Relaxed surfaces of Si3Ga4O12 (I-42d)

Miller indices refer to the conventional cell with roughly a = 6.6 Å, c = 17.6 Å. A slab's termination, or an adsorbate's site, needn't be the most stable one. Unless it was free, the lattice is the bulk crystal's, which may come from another functional.

A (103) slab (24 Ga, 72 O and 18 Si atoms), relaxed in r2SCAN with the first 45 atoms held:
114
Lattice="6.5708 0 0 -3.2854 13.271 0 0 0 27.9785" pbc="T T F"
Ga 1.643 1.363 11.347
O 3.225 6.205 11.37
O 1.409 8.467 11.472
O 1.39 12.087 11.669
O 3.582 1.438 11.828
O -1.409 8.026 11.87
Ga 0 4.308 12.208
Ga 1.676 6.754 12.469
Si 4.325 6.754 12.469
Ga 0 9.201 12.729
O 5.162 5.482 13.067
O -2.989 12.07 13.11
O 1.39 1.422 13.268
O 1.409 5.041 13.465
O 3.225 7.303 13.567
Ga 1.643 12.145 13.591
O -0.432 3.144 13.749
O 0.432 7.548 13.727
O 1.315 10.202 13.75
O -0.297 12.616 13.715
O 5.181 0.78 13.847
Ga 3.285 1.345 13.829
O -1.315 10.113 13.83
O 3.345 3.278 14.009
Si -1.643 11.722 13.972
Si 0 1.606 14.119
Si 2.246 4.314 14.669
Ga 4.895 4.314 14.669
Si 0 7.022 15.219
O 3.345 5.35 15.328
Si 1.643 10.177 15.365
Ga 3.285 7.283 15.508
O -1.39 7.849 15.49
O 1.971 11.787 15.507
O 0.432 1.08 15.61
O -0.432 5.484 15.588
O 2.989 9.283 15.623
O -1.971 11.697 15.588
Ga -1.643 9.754 15.747
O 3.225 1.325 15.77
O 1.409 3.587 15.872
O 1.39 7.207 16.069
O 0.297 9.829 16.228
O 5.162 3.146 16.27
Ga 3.285 12.699 16.608
O 3.032 11.548 6.98
O -1.256 13.038 7.45
Si -2.261 11.861 7.988
Ga 1.868 11.42 8.367
Ga 3.056 0.683 8.626
O -1.503 10.577 8.576
O 0.223 3.676 8.751
O 1.409 6.208 8.897
O 3.033 4.171 9.151
O 5.099 5.71 9.238
O 1.43 9.937 9.225
O 3.284 12.4 9.245
O 4.534 1.776 9.292
Ga 5.004 3.833 9.266
O 0.526 12.388 9.324
O -0.393 8.011 9.362
O 1.868 1.776 9.45
Si 1.592 3.422 9.542
Ga 3.161 6.232 9.479
O 3.368 8.137 9.547
Si 0.007 6.514 9.643
Ga -1.55 9.265 9.925
Si 2.319 9.161 10.301
Si 0.023 11.836 10.812
Si 4.921 1.765 10.932
O 3.439 10.202 10.928
O 5.224 3.377 11.114
Ga 3.34 12.101 11.099
O -1.326 12.749 11.067
O 1.364 3.35 11.2
O 0.352 5.934 11.205
O -0.455 10.351 11.197
O 6.272 0.92 11.26
Si 4.311 1.897 16.839
Ga 1.648 1.882 16.862
Ga -0.004 4.277 17.147
O 5.158 0.616 17.403
O 3.476 7.156 17.504
O 1.553 0.131 17.781
O 3.216 2.46 17.948
Ga 1.437 7.136 17.902
O -0.422 7.613 17.99
O -1.678 9.951 17.954
Ga 0.201 9.779 18.128
O 0.359 2.669 18.177
O 5.185 5.144 18.224
O 2.861 11.523 18.217
Si 4.832 6.758 18.299
O 1.336 5.337 18.386
O 0.333 11.666 18.581
O 1.683 8.82 18.681
Si -0.892 12.737 19.01
Ga 1.743 12.912 19.018
Si -2.627 10.661 19.109
Si -0.002 2.128 19.744
O 3.374 0.516 19.782
Ga 3.117 2.459 19.843
O 4.435 6.859 19.896
O -1.794 11.791 19.93
O 6.212 0.578 19.969
O 5.072 2.879 20.106
Ga 4.947 4.793 20.101
Si 1.546 5.268 20.066
Ga 2.928 8.062 20.066
O 3.003 4.422 20.291
O 3.536 9.696 20.329
O 1.397 2.363 20.508
O 1.781 6.799 20.555
O 0.129 4.852 20.71

A (110) slab (24 Ga, 72 O and 18 Si atoms), relaxed in r2SCAN:
114
Lattice="9.2925 0 0 -4.6463 8.8868 0 0 0 27.7895" pbc="T T F"
O 5.517 0.782 6.653
O 3.286 7.548 6.712
O 0.448 6.655 6.93
Ga 1.598 8.111 6.99
O 1.265 1.032 7.187
O 5.781 3.512 7.283
O -3.459 7.081 7.344
Si 4.328 6.968 7.727
Ga 4.951 1.935 7.876
Ga -2.524 8.568 8.1
Ga 0.223 2.021 8.236
O -0.879 3.601 8.447
Si 6.773 3.749 8.506
Si 0.234 6.692 8.513
O 3.448 1.158 8.784
O -1.274 7.175 8.886
O 1.352 7.843 8.991
O 3.816 6.285 9.087
O 8.577 0.794 9.225
O 6.341 2.334 9.369
O 3.856 3.518 9.448
O 0.884 5.487 9.441
O 6.345 5.007 9.469
O 1.343 2.683 9.633
O -3.398 8.149 9.804
Si 2.924 2.294 9.893
Ga 2.252 6.743 10.294
Ga 0.097 4.074 10.409
Ga -2.325 6.643 10.414
Si 9.253 0.042 10.46
Ga 4.643 4.848 10.471
Si 6.604 2.372 10.985
O 3.363 8.097 11.12
O -1.134 2.762 11.232
O -0.949 5.51 11.273
O 3.183 1.797 11.443
O 2.963 5.275 11.412
O 5.561 3.49 11.575
O 5.428 6.262 11.615
O 0.664 0.801 11.738
O 6.04 1.079 11.789
O -1.456 7.86 11.755
O 1.105 7.115 11.921
O 1.068 3.728 12.07
Si -0.43 6.695 12.291
Ga 2.322 0.411 12.693
Ga 4.637 2.249 12.715
Si 2.331 4.525 12.73
Ga 2.325 8.509 12.72
Ga 0.019 2.272 12.802
Si 5.064 6.68 13.16
O 3.594 3.74 13.414
O 3.518 7.067 13.517
O 7.935 1.069 13.605
O -3.216 7.87 13.687
O 3.959 0.797 13.752
O -0.768 6.281 13.838
O 1.555 1.838 13.951
O 1.635 5.24 14.038
O -0.893 3.427 14.102
O 5.612 5.512 14.184
O 5.842 2.623 14.272
O 1.271 8.184 14.375
Si 7.387 2.237 14.629
Ga -2.304 6.715 14.987
Si 4.654 0.082 15.059
Ga 4.648 4.065 15.07
Ga -0.001 4.855 15.096
Ga 2.314 6.692 15.075
Si 1.893 2.252 15.499
O -1.255 8.172 15.72
O 3.428 2.672 15.868
O 0.868 3.417 16.034
O 3.717 5.522 16.001
O -1.659 5.245 16.051
O 7.751 1.819 16.174
O 3.238 7.933 16.215
O 0.86 6.24 16.346
O 5.286 0.832 16.377
O 1.374 1.067 16.517
O -3.457 7.205 16.558
O 5.686 3.654 16.669
Si 4.281 6.816 16.804
Ga 6.967 0.405 17.318
Si 6.93 4.485 17.329
Ga -0.002 2.2 17.376
Ga -2.226 8.518 17.381
Ga 4.576 2.299 17.495
Si 0.601 6.737 17.897
O -1.075 3.705 17.985
O -0.98 7.126 18.157
O 8.668 0.563 18.321
O 3.207 1.043 18.349
O 1.533 7.962 18.342
O 4.018 6.777 18.421
O 6.254 5.238 18.565
O 6.139 1.842 18.702
O 3.675 3.399 18.799
O 1.049 2.732 18.904
O 1.125 5.601 19.006
Si 2.557 2.249 19.276
O -3.202 8.044 19.342
Si 4.45 8.193 19.284
Ga -2.1 6.464 19.554
Ga -0.201 4.124 19.69
Ga 2.628 6.378 19.914
Si 6.651 2.525 20.062
O -1.135 2.638 20.446
O 3.458 7.955 20.507
O -1.058 5.475 20.602
Ga 3.921 3.667 20.799
O 2.771 2.211 20.86
O 5.609 3.104 21.077
O 3.194 5.225 21.137

A (116) slab (40 Ga, 120 O and 30 Si atoms), relaxed in r2SCAN with the first 76 atoms held:
190
Lattice="9.2925 0 0 0 16.5307 0 0 0 27.8577" pbc="T T F"
Ga 9.269 7.911 11.683
Ga 4.67 7.95 11.658
Ga 2.346 16.176 11.683
Ga 6.946 16.216 11.658
O 6.082 1.441 11.942
O 5.533 9.706 11.942
Ga 2.323 2.609 11.966
O 1.537 6.695 11.975
Ga 0 10.874 11.966
O 0.786 14.96 11.975
O 5.323 4.097 12.375
O 6.292 12.362 12.375
O 1.289 1.025 12.543
O 1.035 9.29 12.543
Ga 6.969 3.028 12.624
Ga 4.646 11.294 12.624
O 1.351 4.125 12.693
Si 7.396 6.331 12.69
O 0.972 12.39 12.693
Si 4.22 14.597 12.69
O 5.852 6.854 12.84
O 5.763 15.119 12.84
Si 1.897 5.612 13.148
Si 0.426 13.878 13.148
O 7.756 4.811 13.176
O 3.86 13.076 13.176
O 3.612 8.148 13.271
O 8.004 16.413 13.271
O 8.405 7.428 13.394
O 3.21 15.693 13.394
Si 0 0.86 13.543
O 8.615 2.352 13.488
Si 2.323 9.125 13.543
O 3 10.618 13.488
O 3.295 2.629 13.647
O 8.321 10.894 13.647
O 3.44 5.528 13.685
O 8.176 13.793 13.685
Ga 0.023 4.033 14.155
Ga 4.623 3.993 14.18
Ga 2.3 12.298 14.155
Ga 6.993 12.259 14.18
O 0.887 5.788 14.439
O 1.436 14.054 14.439
O 6.183 2.777 14.473
Ga 4.646 6.956 14.463
O 5.433 11.042 14.473
Ga 6.969 15.222 14.463
O 0.677 0.179 14.873
O 1.646 8.445 14.873
O 5.681 5.372 15.04
O 5.935 13.638 15.04
Ga 0 7.376 15.121
Ga 2.323 15.641 15.121
O 5.997 0.207 15.191
Si 2.75 2.414 15.188
O 5.618 8.473 15.191
Si 8.866 10.679 15.188
O 1.206 2.936 15.338
O 1.117 11.201 15.338
Si 6.543 1.695 15.646
Si 5.073 9.96 15.646
O 3.11 0.893 15.674
O 8.506 9.159 15.674
O 8.258 4.23 15.768
O 3.358 12.496 15.768
O 3.759 3.51 15.892
O 7.857 11.775 15.892
Si 6.969 5.207 16.041
O 7.647 6.7 15.985
Si 4.646 13.473 16.041
O 3.969 14.965 15.985
O 3.674 6.976 16.145
O 7.941 15.242 16.145
O 8.086 1.61 16.183
O 3.529 9.875 16.183
O 0.346 3.985 6.869
O 1.977 12.251 6.869
O 1.157 0.604 7.248
O 1.166 8.869 7.248
O 0.38 6.572 7.264
O 1.944 14.837 7.264
Ga 0.864 2.344 7.405
Ga 1.459 10.61 7.405
O 2.617 2.719 7.843
O 8.998 10.984 7.843
Si 0.221 5.152 7.946
Si 2.102 13.417 7.946
Si 0.153 7.954 8.101
Si 2.17 16.219 8.101
O 7.857 7.994 8.397
O 3.758 16.259 8.397
O 8.534 2.305 8.648
O 3.082 10.571 8.648
O 8.011 5.077 8.678
O 3.605 13.343 8.678
O 1.465 5.216 9.146
O 0.858 13.481 9.146
Ga 2.371 3.59 9.311
Ga 7.002 3.558 9.342
Ga 4.614 11.824 9.342
Ga 9.245 11.856 9.311
O 5.516 2.437 9.526
Ga 7.118 6.685 9.488
O 6.1 10.702 9.526
Ga 4.497 14.95 9.488
O 0.753 7.795 9.688
O 1.57 16.06 9.688
O 5.888 5.061 9.935
O 5.728 13.326 9.935
Si 8.926 1.959 10.198
Ga 2.236 6.851 10.234
O 5.947 8.046 10.182
Si 2.69 10.224 10.198
Ga 0.088 15.116 10.234
O 5.668 16.311 10.182
O 1.177 2.485 10.385
O 1.146 10.75 10.385
O 8.526 0.422 10.594
Si 5.101 1.299 10.598
O 3.09 8.687 10.594
Si 6.515 9.565 10.598
O 3.407 3.855 10.775
O 8.209 12.12 10.775
O 7.931 3.063 10.932
O 3.927 6.291 10.907
O 3.685 11.329 10.932
O 7.688 14.556 10.907
Si 4.698 4.826 11.042
Si 6.917 13.091 11.042
O 3.524 1.195 11.106
O 8.092 9.46 11.106
O 7.983 6.54 11.153
O 3.633 14.805 11.153
Ga 9.269 0.135 16.685
Ga 2.346 8.4 16.685
Ga 4.76 0.009 16.855
O 0.879 7.149 16.928
Ga 6.856 8.275 16.855
O 1.444 15.414 16.928
O 5.57 1.931 16.957
Ga 0.093 3.046 16.984
O 6.046 10.197 16.957
Ga 2.23 11.311 16.984
O 6.293 4.502 17.417
O 5.323 12.768 17.417
O 1.151 1.518 17.579
Ga 4.592 3.497 17.556
O 1.107 4.599 17.64
O 1.173 9.783 17.579
Ga 7.023 11.762 17.556
O 1.216 12.865 17.64
Si 4.203 6.73 17.703
Si 7.412 14.995 17.703
O 5.723 7.125 17.802
O 5.893 15.39 17.802
Si 0.559 6.099 18.132
Si 1.764 14.364 18.132
O 3.67 0.389 18.202
O 7.946 8.654 18.202
O 3.87 5.216 18.319
O 7.746 13.482 18.319
O 3.233 7.909 18.359
O 8.383 16.174 18.359
O 8.376 2.984 18.539
O 8.326 6.002 18.54
O 3.24 11.249 18.539
O 3.289 14.267 18.54
Si 2.473 1.299 18.619
Si 9.143 9.564 18.619
O 3.2 2.836 18.726
O 8.416 11.101 18.726
Ga 7.389 4.562 18.991
Ga 4.227 12.827 18.991
Ga 2.169 4.376 19.217
Ga 0.155 12.641 19.217
O 1.556 6.293 19.469
O 0.768 14.559 19.469
Ga 2.125 8.21 19.844
Ga 0.198 16.476 19.844
O 1.849 0.637 19.932
O 0.474 8.903 19.932
Si 8.798 2.835 20.193
Si 2.818 11.101 20.193
O 0.993 3.49 20.324
O 1.33 11.755 20.324
O 8.612 1.307 20.684
O 7.566 3.851 20.654
O 3.004 9.572 20.684
O 4.049 12.117 20.654

A (101) slab (16 Ga, 48 O and 12 Si atoms), relaxed in r2SCAN with the first 29 atoms held:
76
Lattice="6.5708 0 0 -3.2854 9.4746 0 0 0 26.4895" pbc="T T F"
O -1.971 9.33 10.989
O 1.971 9.289 11.101
Ga -1.61 5.682 11.455
Si 1.04 5.682 11.455
O 1.971 2.075 11.809
O 4.6 2.034 11.922
O -0.06 6.678 12.173
O 3.718 6.97 12.201
Si 1.643 0.584 12.43
Ga 3.285 3.394 12.361
O 1.876 4.833 12.576
Ga 4.928 0.386 12.965
O 4.694 4.627 13.133
O -0.297 9.387 13.074
O 0.297 0.676 13.356
O 1.895 8.054 13.623
Si 3.285 7.196 13.766
Ga 0 7.562 13.902
O 2.853 3.08 14.265
O 0.06 3.319 14.434
O -1.895 7.755 14.434
Si -1.04 4.543 14.537
Ga 1.61 4.543 14.537
O 4.675 1.331 14.64
O 0.06 5.766 14.639
O 2.853 6.006 14.808
Ga 0 1.523 15.172
Si 3.285 1.889 15.307
O 1.895 1.031 15.451
O 5.751 0.143 6.805
O -2.048 7.579 7.174
Si -2.845 8.959 7.634
Ga 4.428 0.02 8.087
O 2.929 5.395 8.089
O -0.087 5.539 8.116
O 0.315 7.862 8.134
O 1.558 0.484 8.186
Si -1.061 6.89 8.294
O 4.67 3.512 8.409
Ga 1.625 6.523 8.528
O 2.718 8.351 8.833
Si 3.308 4.12 9.028
O 1.868 3.239 9.064
Ga -0.188 3.784 9.071
O 3.809 1.125 9.425
Ga 1.691 1.446 9.816
O -0.238 1.95 9.784
O -1.759 6.855 9.762
O 1.869 6.54 10.37
Si 5.027 1.326 10.532
O 3.689 4.387 10.637
Ga 3.305 7.98 10.645
O -0.054 4.71 10.689
O 0.246 8.431 15.715
O 4.668 4.453 15.865
O 2.936 9.131 15.993
Ga -1.726 8.604 16.175
O 1.829 4.214 16.466
Si 1.579 8.518 16.66
O 3.797 2.103 16.83
O -0.07 2.386 16.894
Ga 3.202 5.598 16.866
O -1.988 6.988 17.194
O 1.84 7.007 17.272
Ga 5.074 3.737 17.616
Si 1.074 3.337 17.69
O -1.579 9.187 18.041
Ga 2.954 1.065 18.134
O 1.172 9.28 18.103
O 3.738 4.689 18.355
O 0.046 4.292 18.474
O 1.956 2.431 18.706
Si -1.804 7.64 18.733
Ga 1.473 7.542 19.066
O -0.35 7.34 19.466
O 3.316 7.603 19.526
